Relaxed structures from a DFT study of these cases:
- I in place of one Ru atom 2.1 Å below the Al/Ru-terminated RuAl(110) surface
- I in place of one Ru atom 4.2 Å below the Al/Ru-terminated RuAl(110) surface

They can include metastable forms, forms that only their symmetry keeps from distorting, and reference structures, such as a clean host or a free molecule. Many lattices were held, and may come from another functional. Learned potentials proposed many of the starting structures, and made any amorphous part.

A slab (36 Al, 1 I and 35 Ru atoms), relaxed in rev-vdW-DF2 with the first 24 atoms held:
72
Lattice="8.9748 0 0 -2.9916 8.4615 0 0 0 24.1" pbc="T T F"
Ru 4.487 0 5.5
Al 1.994 0.705 5.5
Ru -0.499 1.41 5.5
Al 5.983 2.115 5.5
Ru 3.49 2.821 5.5
Al 0.997 3.526 5.5
Ru -1.496 4.231 5.5
Al 4.986 4.936 5.5
Ru 2.493 5.641 5.5
Al 0 6.346 5.5
Ru -2.493 7.051 5.5
Al 3.989 7.756 5.5
Al 0 0 7.615
Ru 6.482 0.705 7.615
Al 3.989 1.41 7.615
Ru 1.496 2.115 7.615
Al -0.997 2.821 7.615
Ru 5.485 3.526 7.615
Al 2.992 4.231 7.615
Ru 0.499 4.936 7.615
Al -1.994 5.641 7.615
Ru 4.487 6.346 7.615
Al 1.994 7.051 7.615
Ru -0.499 7.756 7.615
Al 1.995 0.704 9.708
Ru -0.498 1.414 9.721
Al 5.981 2.121 9.717
Ru 3.488 2.821 9.721
Al 0.996 3.534 9.715
Ru -1.495 4.228 9.718
Al 4.987 4.935 9.71
Ru 2.492 5.642 9.717
Al 0 6.338 9.716
Ru -2.492 7.051 9.723
Al 3.991 7.752 9.715
Ru 1.495 8.459 9.722
Al 8.971 0 11.83
Ru 6.481 0.704 11.82
Al 3.994 1.415 11.83
Ru 1.49 2.121 11.825
Al 7.971 2.824 11.842
Ru 5.479 3.539 11.831
Al 2.989 4.234 11.833
Al -1.985 5.636 11.84
Ru 4.503 6.337 11.825
Al 2 7.046 11.833
Ru -0.491 7.755 11.823
Ru 0.499 4.934 11.861
Al 1.994 0.71 13.894
Ru 8.473 1.409 13.933
Al 5.975 2.115 13.926
Ru 3.492 2.824 13.921
Ru -2.492 7.054 13.922
Al 3.994 7.752 13.923
Ru 1.498 8.457 13.928
Al 0.995 3.523 13.959
Ru 7.477 4.228 13.983
Al 4.982 4.938 13.995
Ru 2.493 5.646 13.952
Al 0.002 6.348 13.952
Ru 6.465 0.69 16.005
Al 4.028 1.455 16.036
Ru 1.499 2.046 16.001
Al 7.972 2.763 16.026
Al 2.955 4.181 15.987
Al -1.959 5.719 15.977
Al 1.963 7.06 16.023
Ru -0.512 7.831 15.993
Al 5.922 8.418 16.048
Ru 5.489 3.535 16.116
Ru 4.407 6.326 16.113
I 5.519 5.121 18.337

A slab (36 Al, 1 I and 35 Ru atoms), relaxed in rev-vdW-DF2 with the first 24 atoms held:
72
Lattice="8.9748 0 0 -2.9916 8.4615 0 0 0 24.1" pbc="T T F"
Ru 4.487 0 5.5
Al 1.994 0.705 5.5
Ru -0.499 1.41 5.5
Al 5.983 2.115 5.5
Ru 3.49 2.821 5.5
Al 0.997 3.526 5.5
Ru -1.496 4.231 5.5
Al 4.986 4.936 5.5
Ru 2.493 5.641 5.5
Al 0 6.346 5.5
Ru -2.493 7.051 5.5
Al 3.989 7.756 5.5
Al 0 0 7.615
Ru 6.482 0.705 7.615
Al 3.989 1.41 7.615
Ru 1.496 2.115 7.615
Al -0.997 2.821 7.615
Ru 5.485 3.526 7.615
Al 2.992 4.231 7.615
Ru 0.499 4.936 7.615
Al -1.994 5.641 7.615
Ru 4.487 6.346 7.615
Al 1.994 7.051 7.615
Ru -0.499 7.756 7.615
Al 1.995 0.703 9.715
Ru -0.495 1.415 9.726
Al 5.982 2.114 9.705
Ru 3.489 2.822 9.722
Al 0.996 3.537 9.719
Ru 7.479 4.227 9.722
Al 4.987 4.938 9.708
Ru 2.493 5.644 9.719
Al -0.001 6.336 9.716
Ru -2.493 7.051 9.723
Al 3.991 7.756 9.708
Ru 1.494 8.456 9.721
Ru 6.483 0.705 11.813
Al 3.987 1.406 11.829
Ru 1.492 2.125 11.829
Al -1 2.828 11.844
Ru 5.477 3.521 11.808
Al 2.985 4.242 11.836
Al 6.981 5.636 11.845
Ru 4.495 6.348 11.816
Al 1.997 7.045 11.84
Ru -0.494 7.742 11.83
Al -2.987 8.457 11.842
Ru 0.493 4.94 11.871
Al 1.998 0.7 13.899
Ru -0.494 1.416 13.927
Al 5.978 2.106 13.909
Ru 3.481 2.828 13.914
Al 4.985 4.935 13.909
Ru -2.472 7.049 13.948
Al 4.001 7.77 13.916
Ru 1.49 8.459 13.924
Al 0.997 3.532 13.975
Ru -1.493 4.234 13.985
Ru 2.488 5.647 13.974
Al 0 6.349 14.001
Ru 6.491 0.721 16.023
Al 4.035 1.433 16.022
Ru 1.525 2.027 15.995
Al -0.961 2.791 16.03
Ru 5.517 3.523 16.002
Al 3 4.171 16.026
Al 6.914 5.661 16.046
Ru 4.426 6.314 16.003
Al 2.006 7.107 16.025
Al 5.936 8.416 16.038
Ru -0.461 7.809 16.107
I -0.371 6.114 18.215

A slab (36 Al, 1 I and 35 Ru atoms), relaxed in rev-vdW-DF2 with the first 24 atoms held:
72
Lattice="8.9748 0 0 -2.9916 8.4615 0 0 0 24.1" pbc="T T F"
Ru 4.487 0 5.5
Al 1.994 0.705 5.5
Ru -0.499 1.41 5.5
Al 5.983 2.115 5.5
Ru 3.49 2.821 5.5
Al 0.997 3.526 5.5
Ru -1.496 4.231 5.5
Al 4.986 4.936 5.5
Ru 2.493 5.641 5.5
Al 0 6.346 5.5
Ru -2.493 7.051 5.5
Al 3.989 7.756 5.5
Al 0 0 7.615
Ru 6.482 0.705 7.615
Al 3.989 1.41 7.615
Ru 1.496 2.115 7.615
Al -0.997 2.821 7.615
Ru 5.485 3.526 7.615
Al 2.992 4.231 7.615
Ru 0.499 4.936 7.615
Al -1.994 5.641 7.615
Ru 4.487 6.346 7.615
Al 1.994 7.051 7.615
Ru -0.499 7.756 7.615
Ru 4.478 0.028 9.706
Al 1.979 0.695 9.719
Ru -0.499 1.41 9.718
Al 6 2.122 9.721
Ru 3.503 2.785 9.69
Al 1.004 3.526 9.71
Ru -1.483 4.234 9.73
Al 4.988 4.93 9.708
Ru 2.492 5.65 9.737
Al -0.001 6.353 9.717
Ru 6.472 7.047 9.731
Al 3.984 7.76 9.716
Al 3.026 4.149 11.704
Al 0.001 0.015 11.841
Ru 6.47 0.696 11.846
Ru 1.497 2.126 11.836
Al 7.97 2.799 11.843
Ru 5.486 3.538 11.838
Al -1.984 5.646 11.847
Al 1.963 7.126 11.764
Ru -0.495 7.758 11.846
Al 3.985 1.422 11.877
Ru 0.515 4.932 11.868
Ru 4.48 6.339 11.862
Ru 4.469 0.017 14
Al 1.977 0.709 13.954
Ru 8.45 1.387 13.978
Al 5.982 2.144 13.955
Ru 3.47 2.913 13.993
Al 0.922 3.317 13.969
Ru -1.387 4.235 13.967
Al 5.223 4.854 13.959
Al -0.167 6.441 13.96
Ru 6.397 7.057 13.966
Al 4.002 7.887 13.963
I 2.539 5.496 14.267
Ru 0.634 4.989 16.016
Ru 4.366 6.265 16.018
Ru 6.48 0.758 16.061
Al 3.989 1.434 16.13
Ru 1.486 2.052 16.092
Al -0.951 2.875 16.127
Ru 5.505 3.525 16.091
Al -1.982 5.65 16.105
Ru -0.507 7.781 16.069
Al 5.927 8.399 16.123
Al 1.935 7.294 16.544
Al 3.053 3.963 16.677

A slab (36 Al, 1 I and 35 Ru atoms), relaxed in rev-vdW-DF2 with the first 24 atoms held:
72
Lattice="8.9748 0 0 -2.9916 8.4615 0 0 0 24.1" pbc="T T F"
Ru 4.487 0 5.5
Al 1.994 0.705 5.5
Ru -0.499 1.41 5.5
Al 5.983 2.115 5.5
Ru 3.49 2.821 5.5
Al 0.997 3.526 5.5
Ru -1.496 4.231 5.5
Al 4.986 4.936 5.5
Ru 2.493 5.641 5.5
Al 0 6.346 5.5
Ru -2.493 7.051 5.5
Al 3.989 7.756 5.5
Al 0 0 7.615
Ru 6.482 0.705 7.615
Al 3.989 1.41 7.615
Ru 1.496 2.115 7.615
Al -0.997 2.821 7.615
Ru 5.485 3.526 7.615
Al 2.992 4.231 7.615
Ru 0.499 4.936 7.615
Al -1.994 5.641 7.615
Ru 4.487 6.346 7.615
Al 1.994 7.051 7.615
Ru -0.499 7.756 7.615
Al 5.953 2.19 9.615
Al 4.018 7.681 9.612
Al 1.995 0.705 9.725
Ru 3.494 2.819 9.734
Al 1.003 3.543 9.716
Ru 7.471 4.223 9.736
Ru 2.499 5.65 9.735
Al -0.007 6.328 9.716
Ru 6.478 7.054 9.734
Ru 4.493 0.002 9.756
Ru 8.47 1.408 9.756
Al 4.985 4.937 9.754
Al 3.77 1.499 11.861
Ru 1.406 2.13 11.853
Al -0.943 3.001 11.869
Ru 5.484 3.489 11.913
Al 2.987 4.228 11.872
Ru 0.497 4.934 11.874
Al -1.991 5.646 11.872
Ru 4.483 6.393 11.915
Al 1.935 6.867 11.868
Ru -0.408 7.743 11.853
Al -2.768 8.374 11.861
I 6.485 0.696 12.086
Ru 4.58 0.038 13.948
Ru 8.383 1.37 13.948
Al 1.995 0.705 13.966
Ru 3.471 2.823 13.999
Al 0.973 3.505 13.997
Ru -1.493 4.252 14.009
Ru 2.489 5.62 14.011
Al 0.023 6.366 13.997
Ru -2.473 7.049 14
Al 4.986 4.937 14.058
Al 5.917 2.307 14.272
Al 4.055 7.563 14.278
Ru 6.482 0.706 16.14
Al 3.984 1.442 16.14
Ru 1.454 2.085 16.063
Al 7.971 2.828 16.14
Al 2.947 4.189 16.138
Ru 0.499 4.936 16.096
Al -1.949 5.682 16.138
Al 2.002 7.044 16.142
Ru -0.456 7.788 16.063
Al 5.988 8.43 16.142
Ru 5.472 3.609 16.256
Ru 4.501 6.26 16.258
